Relaxed surfaces of Pb4GeZr3O12 (R3m)

Miller indices refer to the conventional cell with roughly a = 5.8 Å, c = 28.7 Å. A slab's termination, or an adsorbate's site, needn't be the most stable one. Unless it was free, the lattice is the bulk crystal's, which may come from another functional.

A (10-11) slab (6 Ge, 72 O, 24 Pb and 18 Zr atoms), relaxed in r2SCAN with the first 52 atoms held:
120
Lattice="10.1175 0 0 3.2852 11.0525 0 0 0 29.7563" pbc="T T F"
Zr 8.683 3.434 11.703
Zr 10.326 8.96 11.703
O 4.157 1.772 12.315
Pb 5.507 4.378 12.28
O 5.8 7.298 12.315
Pb 7.15 9.904 12.28
O 9.326 1.617 12.419
O 10.214 4.605 12.419
O 10.968 7.143 12.419
O 11.856 10.131 12.419
Ge 1.786 5.484 12.956
Ge 3.429 11.01 12.956
Pb 7.265 0.848 13.501
O 7.582 3.761 13.51
Pb 8.908 6.374 13.501
O 9.224 9.287 13.51
O 1.57 1.005 13.596
O 2.409 3.827 13.596
O 3.212 6.531 13.596
O 4.051 9.354 13.596
Zr 3.449 1.982 14.194
Zr 5.091 7.508 14.194
O 9.326 0.235 14.678
Pb 10.547 2.88 14.743
O 10.968 5.762 14.678
Pb 12.189 8.406 14.743
O 4.157 0.214 14.863
O 5.008 3.076 14.863
O 5.8 5.74 14.863
O 6.651 8.603 14.863
Zr 6.885 3.968 15.408
Zr 8.528 9.494 15.408
Pb 3.721 4.909 15.983
Pb 5.363 10.435 15.983
O 7.582 2.184 16.089
O 2.409 2.291 16.109
O 8.443 5.082 16.089
O 9.224 7.71 16.089
O 4.051 7.818 16.109
O 10.086 10.608 16.089
Zr 8.683 0.426 16.622
Zr 10.326 5.953 16.622
Pb 5.507 1.37 17.199
O 5.8 4.291 17.234
Pb 7.15 6.897 17.199
O 7.442 9.817 17.234
O 10.214 1.597 17.338
O 10.968 4.136 17.338
O 11.856 7.124 17.338
O 12.611 9.662 17.338
Ge 1.786 2.476 17.875
Ge 3.429 8.003 17.875
O 9.52 3.518 7.088
O 11.163 9.044 7.088
Pb 7.623 4.14 8.059
Pb 9.266 9.666 8.059
Ge 10.519 2.898 8.352
Ge 12.161 8.424 8.352
O 0.746 1.198 8.583
O 2.389 6.725 8.583
O 6.356 0.756 8.696
O 1.792 3.868 8.729
O 7.999 6.283 8.696
O 3.435 9.395 8.729
Zr 3.326 5.022 9.484
Zr 4.968 10.548 9.484
O 9.287 3.2 9.699
O 10.929 8.726 9.699
O 3.36 0.581 9.865
Pb 8.426 0.644 9.907
O 4.355 3.306 9.935
O 5.002 6.107 9.865
Pb 10.068 6.17 9.907
O 5.997 8.832 9.935
Zr 5.224 1.421 10.269
Zr 6.866 6.947 10.269
O 6.96 2.28 11.078
O 8.603 7.806 11.078
O 7.529 5.118 11.157
O 2.521 5.28 11.25
O 9.171 10.644 11.157
O 4.164 10.806 11.25
Pb 2.178 2.366 11.265
Pb 3.82 7.892 11.265
O 2.35 0.77 18.342
Pb 8.738 3.241 18.348
O 3.993 6.296 18.342
Pb 10.381 8.768 18.348
O 7.669 0.965 18.496
O 3.237 3.51 18.518
O 9.312 6.492 18.496
O 4.88 9.036 18.518
Zr 5.251 4.576 19.183
Zr 6.893 10.102 19.183
O 5.152 0.295 19.347
O 6.795 5.821 19.347
O 0.813 2.693 19.58
Pb 2.228 5.365 19.597
O 2.455 8.219 19.58
Pb 3.87 10.891 19.597
O 6.225 3.069 20.172
O 7.867 8.596 20.172
Zr 6.794 1.008 20.514
Zr 8.437 6.534 20.514
O 4.274 5.249 20.859
O 5.916 10.775 20.859
Pb 3.318 1.898 21.249
O 8.908 4.581 21.217
Pb 4.961 7.424 21.249
O 10.551 10.107 21.217
O 8.549 1.656 21.342
O 10.191 7.183 21.342
Zr 10.068 2.896 21.371
Zr 11.711 8.422 21.371
O 5.375 0.895 22
O 7.018 6.421 22
Pb 6.81 4.232 22.246
Pb 8.452 9.758 22.246
O 1.421 2.486 22.481
O 3.064 8.012 22.481

A (11-20) slab (4 Ge, 48 O, 16 Pb and 12 Zr atoms), relaxed in r2SCAN with the first 32 atoms held:
80
Lattice="9.9857 0 0 3.3286 9.5543 0 0 0 26.7649" pbc="T T F"
Ge 4.993 0.152 11.941
O 6.621 1.095 11.941
Pb 1.664 1.621 11.941
Zr 8.321 2.492 11.941
O 10.045 3.543 11.941
Pb 4.993 4.092 11.941
Zr 11.65 4.972 11.941
O 3.41 6.014 11.941
Pb 8.321 6.534 11.941
Zr 4.993 7.456 11.941
O 6.792 8.45 11.941
Pb 11.65 8.849 11.941
O 2.467 3.543 13.331
O 5.784 6.014 13.312
O 9.086 8.45 13.265
O 4.179 1.095 13.351
O 9.172 1.095 13.414
O 7.459 3.543 13.434
O 10.777 6.014 13.453
O 4.093 8.45 13.5
Ge 9.986 0.152 14.824
O 1.628 1.095 14.824
Pb 6.657 1.621 14.824
Zr 3.329 2.492 14.824
O 5.053 3.543 14.824
Pb 9.986 4.092 14.824
Zr 6.657 4.972 14.824
O 8.403 6.014 14.824
Pb 3.329 6.534 14.824
Zr 9.986 7.456 14.824
O 11.785 8.45 14.824
Pb 6.657 8.849 14.824
Pb 3.542 6.715 7.009
O 2.677 4.854 7.65
O 5.52 6.25 7.711
O 3.812 1.663 7.869
O 8.899 8.788 8.01
O 0.903 0.577 8.186
O 8.537 5.913 8.628
Pb 6.469 9.206 8.645
Zr 3.306 3.365 8.735
O 11.833 8.331 8.802
Pb 5.965 1.361 8.865
Zr 6.586 5.285 9.03
Zr 9.893 7.501 9.036
O 5.161 3.802 9.206
Pb 9.767 4.007 9.267
Ge 13.129 9.451 9.307
O 7.742 3.724 10.348
O 10.636 5.825 10.368
O 4.332 0.993 10.469
O 9.092 1.073 10.463
O 2.407 3.451 10.527
O 4.108 8.513 10.471
O 6.026 6.118 10.662
O 9.269 8.328 10.705
O 11.019 6.118 16.103
O 4.277 8.328 16.06
O 7.4 3.451 16.238
O 9.325 0.993 16.296
O 4.099 1.073 16.302
O 9.101 8.513 16.294
O 2.749 3.724 16.417
O 5.643 5.825 16.397
Pb 4.774 4.007 17.498
Ge 8.136 9.451 17.458
O 10.154 3.802 17.559
Zr 11.578 5.285 17.735
Zr 4.9 7.501 17.728
Pb 0.972 1.361 17.9
Zr 8.299 3.365 18.03
O 6.841 8.331 17.962
O 3.544 5.913 18.137
Pb 11.462 9.206 18.12
O 5.896 0.577 18.579
O 3.906 8.788 18.755
O 8.805 1.663 18.896
O 7.67 4.854 19.115
O 10.513 6.25 19.053
Pb 8.535 6.715 19.756

A (10-11) slab (3 Ge, 36 O, 12 Pb and 9 Zr atoms), relaxed in r2SCAN with the first 25 atoms held:
60
Lattice="5.7652 0 0 -2.8826 9.6982 0 0 0 29.2119" pbc="T T F"
Ge 0 0.15 11.874
O 0 6.196 12.428
Pb 2.883 6.723 12.419
O 1.41 1.218 12.515
O 4.355 1.218 12.515
Zr 2.883 2.741 13.112
O 2.883 8.872 13.596
Pb 0 9.289 13.661
O 1.39 3.924 13.781
O 4.376 3.924 13.781
Zr 0 5.469 14.326
Pb 0 2.168 14.901
O 2.883 1.656 15.027
O -1.512 6.645 15.008
O 1.512 6.645 15.008
Zr 2.883 8.202 15.54
Pb 2.883 4.889 16.117
O 0 4.337 16.152
O -1.324 9.335 16.256
O 1.324 9.335 16.256
Ge 2.883 1.007 16.793
O 2.883 7.053 17.346
Pb 0 7.579 17.338
O 1.472 2.075 17.433
O 4.293 2.075 17.433
O 5.562 0.658 7.183
Pb 0.526 5.884 7.389
O 2.756 6.017 7.627
Zr 0.313 1.994 8.408
O 1.281 3.808 8.362
Pb 2.917 8.406 8.419
O 0.63 7.797 8.666
O 4.26 3.023 8.836
O 1.985 0.877 8.902
Zr 3.019 4.757 9.136
O -1.081 5.766 9.838
O 5.466 0.952 10.183
Pb 3.381 1.51 10.215
O 1.702 5.806 10.365
Zr 0.064 7.396 10.543
O 2.846 3.402 11.136
Pb 0.218 4.203 11.166
O -1.579 8.515 11.223
O 1.519 8.567 11.384
Zr -0.048 3.62 18.042
O 2.912 0.006 18.481
Pb 0.017 0.447 18.58
O 4.07 4.709 18.565
O 1.217 4.979 18.801
Zr 2.989 6.407 19.374
O -0.061 2.567 19.89
Pb 2.931 3.115 19.896
O -1.185 7.441 19.917
O 1.44 7.512 20.172
Zr 0.027 9.12 20.372
O 1.326 0.476 20.964
O 2.731 5.115 20.974
Pb 0.473 5.54 20.98
O 4.346 0.59 21.082
Ge 0.017 1.629 21.583

A (0001) slab (4 Ge, 48 O, 16 Pb and 12 Zr atoms), relaxed in r2SCAN with the first 48 atoms held:
80
Lattice="5.7652 0 0 0 9.9857 0 0 0 34.1086" pbc="T T F"
O 1.39 0.802 12.148
O 4.376 0.802 12.148
O 2.883 3.388 12.148
O 1.493 5.795 12.148
O 4.272 5.795 12.148
O 0 8.381 12.148
Pb 0 3.329 12.697
Pb 2.883 8.321 12.697
Zr 0 0 13.577
Zr 2.883 4.993 13.577
O 0 1.746 14.618
O 1.371 4.12 14.618
O 4.395 4.12 14.618
O 2.883 6.739 14.618
O 1.512 9.113 14.618
O 4.253 9.113 14.618
Pb 2.883 1.664 15.139
Pb 0 6.657 15.139
Zr 0 3.329 16.06
Zr 2.883 8.321 16.06
O 2.883 0.135 17.054
O 1.559 2.429 17.054
O 4.207 2.429 17.054
O 0 5.128 17.054
O 1.324 7.422 17.054
O 4.441 7.422 17.054
Pb 0 0 17.454
Pb 2.883 4.993 17.454
Ge 2.883 1.664 18.311
Ge 0 6.657 18.311
O 1.472 0.85 19.254
O 4.293 0.85 19.254
O 2.883 3.293 19.254
O 1.41 5.843 19.254
O 4.355 5.843 19.254
O 0 8.285 19.254
Pb 0 3.329 19.78
Pb 2.883 8.321 19.78
Zr 0 0 20.651
Zr 2.883 4.993 20.651
O 0 1.724 21.702
O 1.39 4.131 21.702
O 4.376 4.131 21.702
O 2.883 6.717 21.702
O 1.493 9.124 21.702
O 4.272 9.124 21.702
Pb 2.883 1.664 22.251
Pb 0 6.657 22.251
O 0.506 3.24 7.307
Pb 4.783 6.509 7.439
O 2.996 7.874 7.406
Pb 2.501 2.405 7.517
O 3.882 4.363 7.959
Ge 5.363 3.599 8.74
Ge 2.885 8.278 9.091
O 1.768 2.58 9.613
O 4.381 7.406 9.608
O 0.162 4.994 9.684
O 3.071 9.918 9.695
O 4.639 2.383 9.808
O 1.518 7.553 9.881
Pb 5.684 0.157 10.213
Pb 2.611 4.936 10.159
Zr 2.874 1.682 11.046
Zr 5.746 6.665 11.088
Zr 5.697 3.32 23.038
Zr 2.972 8.342 23.153
O 2.817 0.154 24.06
O 5.741 5.09 24.055
O 4.153 2.751 24.21
O 1.362 2.553 24.325
O 1.362 7.692 24.272
O 4.319 7.449 24.462
Zr 0.535 6.329 25.431
Zr 2.774 3.378 25.476
Pb 1.282 0.552 25.564
O 2.271 5.336 25.989
Pb 3.407 7.411 26.538
O 2.567 2.001 26.739
O 5.262 6.568 27.062

A (10-17) slab (4 Ge, 48 O, 16 Pb and 12 Zr atoms), relaxed in r2SCAN with the first 29 atoms held:
80
Lattice="5.7652 0 0 -2.8826 15.0667 0 0 0 27.5452" pbc="T T F"
Pb 0 3.602 11.522
O -1.371 10.923 11.845
O 1.371 10.923 11.845
O 2.883 3.296 11.951
Zr 2.883 9.587 12.097
Pb 2.883 0.84 12.265
O 0 0.482 12.488
O -1.493 8.061 12.693
O 1.493 8.061 12.693
Zr 0 6.728 12.959
Pb 2.883 13.151 13
O 0 12.758 13.35
O 1.472 5.184 13.5
O 4.293 5.184 13.5
Ge 2.883 3.957 13.713
Pb 0 10.316 13.832
O 1.559 2.569 14.2
O 4.207 2.569 14.2
O 2.883 9.922 14.219
Zr 0 1.243 14.398
Pb 2.883 7.462 14.688
O -1.512 14.783 15.011
O 1.512 14.783 15.011
O 0 7.157 15.117
Zr 0 13.448 15.263
Pb 0 4.7 15.431
O 2.883 4.342 15.654
O -1.39 11.921 15.859
O 1.39 11.921 15.859
O 1.369 9.471 7.563
Pb 2.21 11.524 7.693
O 2.692 1.879 8.038
Pb 0.431 1.959 8.036
O -1.247 7.067 8.079
O -1.853 10.118 8.158
Zr 2.904 8.319 8.27
O 1.687 6.721 8.697
Pb 0.464 14.787 8.736
O 2.78 14.888 8.783
Zr -0.032 5.79 8.997
O 1.211 4.042 9.33
O 0.518 11.76 9.319
O 4.31 4.284 9.441
Pb -0.071 9.558 9.408
Zr 2.89 2.952 9.758
O 4.188 1.327 10.34
O 2.895 8.593 10.263
O 1.198 1.513 10.365
Ge 0.046 0.059 10.619
O 0.032 6.132 10.971
Pb 2.729 6.391 11.047
O -1.467 13.868 10.959
O 1.544 13.859 11.035
Zr 0.037 12.402 11.201
Zr 2.868 10.551 16.138
Pb 2.936 2.087 16.352
O -0.017 1.567 16.518
O 1.236 9.248 16.586
O -1.457 9.033 16.676
Ge 0.019 7.746 16.893
Pb 2.874 14.256 16.885
O 1.686 6.724 17.14
O -1.03 6.22 17.281
O 0.001 13.978 17.323
Zr 2.827 5.039 17.725
Pb -0.053 10.846 17.775
O 4.178 3.515 18.107
O 1.247 3.851 18.141
O 2.871 11.177 18.324
Zr -0.008 2.222 18.404
O 0.116 8.118 18.738
Pb 2.521 8.169 18.785
O 4.467 0.74 19.024
O 1.522 0.975 18.975
Zr 0.003 14.619 19.152
Ge 2.825 12.518 19.411
Pb -0.357 5.949 19.461
O 3.117 6.041 19.475
O 1.297 12.996 19.934
O -1.469 13.169 19.905

A (10-14) slab (3 Ge, 36 O, 12 Pb and 9 Zr atoms), relaxed in r2SCAN with the first 20 atoms held:
60
Lattice="5.7652 0 0 0 11.6448 0 0 0 25.4933" pbc="T T F"
Zr 2.883 8.971 11.596
Ge 0 0.125 11.675
Zr 2.883 2.996 11.703
Zr 0 5.982 11.651
O 1.41 1.364 11.804
O 4.355 1.364 11.804
O 1.39 4.351 11.81
O 4.376 4.351 11.81
O 1.512 7.336 11.772
O 4.253 7.336 11.772
O 1.324 10.301 11.767
O 4.441 10.301 11.767
Pb 2.883 0.373 13.531
Pb 2.883 6.212 13.519
Pb 0 9.167 13.489
Pb 0 3.233 13.567
O 0 11.612 13.648
O 2.883 8.693 13.719
O 0 5.727 13.784
O 2.883 2.822 13.897
O 1.435 4.477 7.302
O 4.295 4.486 7.364
O 1.473 1.432 7.561
O 4.263 1.449 7.558
Zr 2.861 3.059 7.645
Zr 5.754 5.817 7.577
O 4.24 7.483 7.646
O 1.536 7.481 7.657
O 4.235 10.15 7.711
O 1.532 10.151 7.734
Zr 5.736 0.144 7.756
Ge 2.886 8.822 7.782
Pb 0.003 8.829 9.217
Pb 2.835 0.091 9.341
O 0.023 5.761 9.533
Pb 2.865 6.241 9.458
O 2.827 2.986 9.605
O 2.895 8.694 9.57
O 0.006 0.144 9.732
Pb 0.026 2.96 10.086
O 3.952 1.178 15.639
O 4.586 3.91 15.607
O 3.971 6.88 15.642
O 4.76 9.866 15.643
Zr 0.037 0.189 15.769
O 1.304 1.801 15.818
Ge 2.86 3.037 15.762
O 1.729 4.522 15.802
Zr 0.067 5.907 15.844
Zr 2.913 8.868 15.832
O 1.743 10.532 15.923
O 1.234 7.543 15.985
O 3.172 2.846 17.562
Pb 3.011 0.515 17.656
Pb 5.484 3.237 17.656
Pb 3.09 6.192 17.716
O 5.32 11.571 17.724
O 5.302 5.545 17.771
O 3.436 8.552 17.774
Pb 5.612 9.257 17.782

A (11-26) slab (5 Ge, 60 O, 20 Pb and 15 Zr atoms), relaxed in r2SCAN with the first 34 atoms held:
100
Lattice="9.9857 0 0 3.3286 11.159 0 0 0 27.5007" pbc="T T F"
Pb 6.657 1.388 11.5
Pb 8.321 7.084 11.571
Zr 3.329 2.134 11.951
Zr 4.993 7.873 12.047
O 9.172 0.209 12.436
O 4.179 0.177 12.49
O 5.053 3.033 12.494
O 5.784 5.93 12.476
O 10.777 5.857 12.596
O 6.792 8.724 12.56
Pb 9.986 3.504 12.777
Pb 11.65 9.066 12.767
Zr 6.657 4.257 13.232
Ge 8.321 9.8 13.21
O 7.459 2.316 13.683
O 9.086 8.04 13.694
O 9.95 10.607 13.697
O 2.467 2.262 13.772
O 8.403 5.149 13.77
O 4.093 7.919 13.895
Pb 3.329 5.594 14.039
Pb 4.993 11.057 13.969
Zr 8.321 0.645 14.419
Zr 9.986 6.384 14.515
O 10.777 4.441 14.944
O 7.507 9.879 14.904
O 10.045 1.544 14.962
O 11.785 7.234 15.029
O 12.5 9.846 14.958
O 5.784 4.368 15.064
Pb 4.993 2.015 15.246
Pb 6.657 7.577 15.235
Zr 1.664 2.768 15.7
Ge 3.329 8.311 15.678
O 4.094 2.154 7.43
O 5.447 8.251 7.519
O 9.502 3.159 7.862
Pb 8.85 1.016 7.95
Pb 10.336 6.071 7.97
Zr 6.833 7.283 8.407
O 7.177 5.291 8.524
Ge 5.204 1.51 8.552
Pb 2.134 2.852 8.605
O 8.582 8.151 8.649
O 9.086 10.984 8.665
O 2.265 5.153 8.768
Pb 3.628 8.768 8.769
O 6.715 2.372 8.85
O 4.061 11.037 9.045
Zr 8.281 3.764 9.348
Zr 9.956 9.397 9.632
O 10.985 7.533 9.732
O 9.744 5.065 9.982
O 4.216 1.633 10.083
O 11.683 10.327 10.094
O 9.104 1.744 10.177
O 5.958 7.346 10.187
Pb 6.385 10.55 10.293
Pb 5.139 4.948 10.357
Ge 9.935 0.181 10.74
Zr 1.727 5.744 10.709
O 2.397 3.793 11.203
O 4.123 9.487 11.162
O 7.366 3.848 11.265
O 3.451 6.612 11.299
O 1.636 0.872 11.358
O 9.119 9.395 11.421
O 4.965 9.083 16.114
O 2.417 0.853 16.235
O 3.371 3.753 16.169
O 3.969 6.516 16.243
Pb 9.539 9.744 16.239
O 7.525 0.804 16.278
O 9.114 6.448 16.326
Pb 8.036 3.989 16.376
Zr 5.016 4.851 17.104
Zr 6.396 10.327 17.143
O 5.913 2.993 17.324
O 4.945 0.114 17.432
O 6.753 5.871 17.431
O 7.481 8.39 17.38
O 2.586 8.462 17.427
Pb 1.991 5.766 17.456
Pb 9.463 0.473 17.612
O 10.733 3.162 17.556
Ge 8.355 6.835 17.905
Zr 6.343 1.321 18.52
O 3.771 4.858 18.66
O 5.316 10.267 18.741
O 8.328 2.143 18.837
O 8.839 5.296 18.774
O 9.665 7.748 18.761
O 10.859 10.699 18.795
Zr 11.315 8.815 18.987
Zr 9.703 3.572 19.231
Pb 4.628 8.221 19.26
Pb 3.118 2.671 19.354
O 5.242 1.849 19.928
O 2.717 8.538 20.278
O 1.18 3.41 20.417
